Relaxed structures: P42/mnm Bi2MgO6(110) on Pm-3m BaSnO3(110)

1 cell of Bi2MgO6(110) on 3 of BaSnO3(110), with [1-10] along [1-11]; the film is strained by +4.6% and +3.4% in the plane and −1.1% along its normal. The learned potential PET-MAD placed the film on the substrate, for up to three pairs of terminations. DFT then relaxed up to 6 Å on each side of the interface, with the rest of the substrate held and the rest of the film rigid, and the same atoms of each slab alone.

The interface (21 Ba, 28 Bi, 14 Mg, 147 O and 21 Sn atoms), relaxed in r2SCAN+rVV10:
231
Lattice="4.1233 5.8312 0 -8.2465 5.8312 0 0 0 57.6" pbc="T T F"
O -6.184 4.471 7.078
O -2.061 4.47 7.078
O 2.063 4.471 7.078
Ba -4.122 5.684 8.087
Ba 0.001 5.684 8.087
Ba -4.122 11.515 8.087
O 0.001 2.621 8.23
O -4.122 8.452 8.23
O 0.001 8.452 8.23
Sn -2.06 2.974 8.328
Sn 2.063 2.974 8.328
Sn -2.06 8.805 8.328
O -6.185 7.136 9.526
O -2.061 7.136 9.526
O 2.062 7.136 9.526
O -2.065 4.23 9.899
O 2.058 4.23 9.899
O -2.065 10.061 9.899
O -0.001 0.017 11.158
Ba -0.002 2.889 11.208
Sn -6.185 5.826 11.162
O -4.124 5.848 11.158
Sn -2.062 5.826 11.162
O -0.001 5.848 11.158
Sn 2.061 5.826 11.162
Ba -4.126 8.72 11.208
Ba -0.003 8.72 11.208
O -2.062 1.458 12.631
O -6.185 4.373 12.631
O -2.062 4.373 12.631
O 2.062 4.373 12.631
O -6.185 7.289 12.631
O -2.062 7.289 12.631
Ba 0 0 14.088
O -4.123 2.916 14.088
Sn -2.062 2.916 14.088
O 0 2.916 14.088
Sn 2.062 2.916 14.088
Ba -4.123 5.831 14.088
Ba 0 5.831 14.088
O -4.123 8.747 14.088
Sn -2.062 8.747 14.088
O -2.062 1.458 15.546
O -6.185 4.373 15.546
O -2.062 4.373 15.546
O 2.062 4.373 15.546
O -6.185 7.289 15.546
O -2.062 7.289 15.546
O 0 0 17.004
Ba -4.123 2.916 17.004
Ba 0 2.916 17.004
Sn -6.185 5.831 17.004
O -4.123 5.831 17.004
Sn -2.062 5.831 17.004
O 0 5.831 17.004
Sn 2.062 5.831 17.004
Ba -4.123 8.747 17.004
O -2.062 1.458 18.462
O -6.185 4.373 18.462
O -2.062 4.373 18.462
O 2.062 4.373 18.462
O -6.185 7.289 18.462
O -2.062 7.289 18.462
Ba 0 0 19.92
O -4.123 2.916 19.92
Sn -2.062 2.916 19.92
O 0 2.916 19.92
Sn 2.062 2.916 19.92
Ba -4.123 5.831 19.92
Ba 0 5.831 19.92
O -4.123 8.747 19.92
Sn -2.062 8.747 19.92
O -2.062 1.458 21.377
O -6.185 4.373 21.377
O -2.062 4.373 21.377
O 2.062 4.373 21.377
O -6.185 7.289 21.377
O -2.062 7.289 21.377
O 0.014 0.04 22.807
Ba -4.129 2.928 22.819
Ba 0.005 2.912 22.815
O -4.147 5.795 22.793
Sn -2.089 5.837 22.833
O 0.001 5.841 22.841
Sn 2.08 5.826 22.841
Ba -4.13 8.743 22.807
Sn -6.186 5.834 22.851
O 2.202 4.298 24.222
O -2.219 7.356 24.227
O -2.121 4.431 24.334
O -6.095 7.3 24.314
O -2.162 10.198 24.325
O 2.116 7.204 24.41
O -0.03 3.089 25.438
O 0.008 8.55 25.444
Ba -0.029 5.827 25.576
Ba -4.166 11.56 25.73
Sn -2.049 2.93 25.805
Sn 1.987 2.918 25.783
Ba -4.077 5.909 25.762
Sn -2.007 8.739 25.777
O -4.132 8.761 26.205
O 1.816 4.649 26.894
O -1.872 7.037 26.909
O -5.892 4.519 27.084
O -6.463 7.148 27.089
O -2.799 4.038 27.335
O -1.125 1.784 27.541
O 0.591 7.03 28.701
Bi 0.574 1.307 28.809
O -0.692 4.713 28.772
O 3.642 5.183 28.843
O -3.784 6.456 28.758
Mg -2.159 2.93 28.873
Bi -5.022 4.664 28.949
Bi 1.474 5.066 28.901
Bi -1.571 6.655 28.908
Mg -4.242 8.73 28.887
O 1.891 2.98 29.179
O -2.127 8.73 29.188
O -6.316 5.919 30.001
O -3.503 3.865 30.108
O -0.846 2.023 30.169
O -4.233 8.767 30.932
O 1.362 5.076 30.993
O -1.536 6.671 30.991
O 1.357 2.172 32.21
Bi 2.649 3.936 32.244
O -1.37 4.065 32.247
Mg -6.295 5.896 32.193
O -4.112 6.011 32.201
Bi -2.845 7.822 32.237
O -1.552 9.595 32.157
Bi -0.798 1.978 32.261
Bi -3.516 3.941 32.257
O 3.916 5.734 32.251
Mg -0.094 5.873 32.272
O 1.16 7.698 32.251
O 1.262 4.894 33.526
O -1.461 6.868 33.523
O -4.222 8.797 33.577
O -0.801 1.977 34.344
O -3.522 3.955 34.342
O -6.286 5.882 34.29
Bi 0.587 1.022 35.622
O 1.829 2.825 35.623
Mg -2.162 2.967 35.621
O -0.894 4.767 35.621
Bi -4.914 4.905 35.621
Bi 1.272 4.911 35.622
O 3.426 5.088 35.624
O -3.627 6.67 35.622
Bi -1.472 6.848 35.621
O 0.691 6.989 35.621
Mg -4.223 8.8 35.621
O -2.029 8.934 35.62
O -0.799 1.978 36.901
O -3.523 3.952 36.899
O -6.284 5.882 36.953
O 1.26 4.893 37.719
O -1.461 6.871 37.718
O -4.225 8.798 37.666
Bi -0.79 1.995 38.998
O 1.364 2.173 39
Bi -3.533 3.932 38.997
Bi 2.648 3.938 38.998
O -1.37 4.073 38.997
O 3.89 5.741 38.999
Mg -6.285 5.884 38.997
Mg -0.1 5.882 38.996
O -4.09 6.018 38.996
O 1.168 7.683 38.997
Bi -2.853 7.82 38.996
O -1.565 9.586 38.998
O 1.262 4.894 40.277
O -1.461 6.868 40.275
O -4.222 8.797 40.328
O -6.286 5.882 41.041
O -0.801 1.977 41.095
O -3.522 3.955 41.094
Bi 0.587 1.022 42.374
O 1.829 2.825 42.374
Mg -2.162 2.967 42.372
O -0.894 4.767 42.373
Bi -4.914 4.905 42.372
Bi 1.272 4.911 42.374
O 3.426 5.088 42.376
O -3.627 6.67 42.373
Bi -1.472 6.848 42.372
O 0.691 6.989 42.373
Mg -4.223 8.8 42.373
O -2.029 8.934 42.372
O -0.799 1.978 43.653
O -3.523 3.952 43.651
O -6.284 5.882 43.704
O -4.225 8.798 44.417
O 1.26 4.893 44.471
O -1.461 6.871 44.47
Bi 2.651 3.931 45.709
O -1.374 4.081 45.739
Mg -0.104 5.876 45.708
O 1.169 7.673 45.738
Bi -2.855 7.827 45.708
Bi -0.797 1.997 45.768
O 1.384 2.175 45.755
Bi -3.531 3.929 45.766
O 3.883 5.708 45.755
Mg -6.29 5.88 45.79
O -4.086 6.049 45.753
O -1.591 9.583 45.752
O 1.253 4.919 47.02
O -1.457 6.835 47.018
O -4.224 8.795 47.049
O -0.772 1.97 47.853
O -3.56 3.942 47.852
O -6.286 5.876 47.871
Mg -4.229 8.791 49.027
Bi 1.3 4.879 49.054
Bi -1.511 6.863 49.053
O -3.619 6.743 49.25
Bi 0.579 1.017 49.26
O 1.885 2.851 49.257
Mg -2.169 2.954 49.3
O -0.874 4.781 49.334
Bi -4.91 4.898 49.258
O 3.405 5.003 49.261
O 0.66 6.957 49.347
O -2.092 8.893 49.255
O -0.758 1.952 50.426
O -3.58 3.954 50.425
O -6.288 5.871 50.517

The strained slab of P42/mnm Bi2MgO6(110) alone (28 Bi, 14 Mg and 84 O atoms), relaxed in r2SCAN+rVV10:
126
Lattice="4.1233 5.8312 0 -8.2465 5.8312 0 0 0 38.4" pbc="T T F"
O -6.293 5.885 7.668
O -0.768 1.977 7.779
O -3.573 3.961 7.779
Bi 0.57 1.033 8.926
O 1.872 2.873 8.941
Mg -2.17 2.97 8.912
O -0.878 4.796 8.87
Bi -4.91 4.908 8.926
O 3.392 5.023 8.941
O -3.609 6.749 8.941
O 0.662 6.976 8.868
O -2.088 8.899 8.942
Bi 1.29 4.897 9.141
Bi -1.506 6.875 9.141
Mg -4.232 8.801 9.156
O -6.292 5.888 10.318
O -0.776 1.987 10.358
O -3.561 3.957 10.358
O -4.23 8.805 11.14
O 1.247 4.932 11.174
O -1.459 6.846 11.174
Bi -0.802 2.007 12.43
O 1.384 2.188 12.445
Bi -3.533 3.941 12.43
O 3.877 5.716 12.445
Mg -6.291 5.89 12.4
O -4.088 6.065 12.443
O -1.596 9.593 12.446
Bi 2.648 3.94 12.484
O -1.376 4.093 12.461
Mg -0.105 5.89 12.49
O 1.165 7.687 12.462
Bi -2.86 7.84 12.483
O 1.258 4.905 13.728
O -1.466 6.879 13.726
O -4.227 8.809 13.779
O -0.806 1.988 14.546
O -3.527 3.967 14.545
O -6.291 5.893 14.492
Bi 0.582 1.034 15.824
O 1.825 2.837 15.825
Mg -2.166 2.978 15.823
O -0.898 4.779 15.824
Bi -4.919 4.916 15.823
Bi 1.268 4.922 15.825
O 3.422 5.1 15.827
O -3.631 6.682 15.824
Bi -1.476 6.859 15.823
O 0.687 7 15.824
Mg -4.227 8.811 15.824
O -2.033 8.945 15.822
O -0.803 1.989 17.104
O -3.527 3.964 17.101
O -6.288 5.893 17.155
O 1.256 4.904 17.922
O -1.465 6.882 17.921
O -4.229 8.809 17.868
Bi -0.794 2.006 19.2
O 1.36 2.184 19.203
Bi -3.537 3.943 19.199
Bi 2.644 3.949 19.2
O -1.375 4.085 19.2
O 3.886 5.752 19.201
Mg -6.289 5.895 19.199
Mg -0.104 5.894 19.199
O -4.095 6.029 19.198
O 1.164 7.694 19.2
Bi -2.857 7.832 19.199
O -1.57 9.597 19.2
O 1.258 4.905 20.479
O -1.466 6.879 20.477
O -4.227 8.809 20.531
O -6.291 5.893 21.244
O -0.806 1.988 21.297
O -3.527 3.967 21.296
Bi 0.582 1.034 22.576
O 1.825 2.837 22.577
Mg -2.166 2.978 22.575
O -0.898 4.779 22.575
Bi -4.919 4.916 22.575
Bi 1.268 4.922 22.576
O 3.422 5.1 22.578
O -3.631 6.682 22.576
Bi -1.476 6.859 22.575
O 0.687 7 22.575
Mg -4.227 8.811 22.575
O -2.033 8.945 22.574
O -0.803 1.989 23.855
O -3.527 3.964 23.853
O -6.288 5.893 23.907
O -4.229 8.809 24.62
O 1.256 4.904 24.673
O -1.465 6.882 24.672
Bi 2.647 3.942 25.911
O -1.378 4.093 25.942
Mg -0.109 5.887 25.91
O 1.165 7.684 25.941
Bi -2.859 7.838 25.91
Bi -0.801 2.008 25.97
O 1.38 2.186 25.957
Bi -3.535 3.941 25.968
O 3.879 5.719 25.958
Mg -6.294 5.892 25.992
O -4.091 6.06 25.956
O -1.595 9.594 25.954
O 1.249 4.931 27.222
O -1.461 6.847 27.22
O -4.228 8.806 27.251
O -0.776 1.981 28.056
O -3.565 3.953 28.054
O -6.29 5.887 28.073
Mg -4.233 8.802 29.229
Bi 1.296 4.891 29.257
Bi -1.516 6.875 29.255
Bi 0.575 1.028 29.462
O 1.881 2.863 29.459
Mg -2.173 2.966 29.502
O -0.878 4.792 29.536
Bi -4.914 4.909 29.46
O 3.401 5.014 29.463
O -3.623 6.754 29.452
O 0.656 6.968 29.549
O -2.097 8.904 29.457
O -0.763 1.963 30.629
O -3.584 3.965 30.627
O -6.293 5.882 30.719
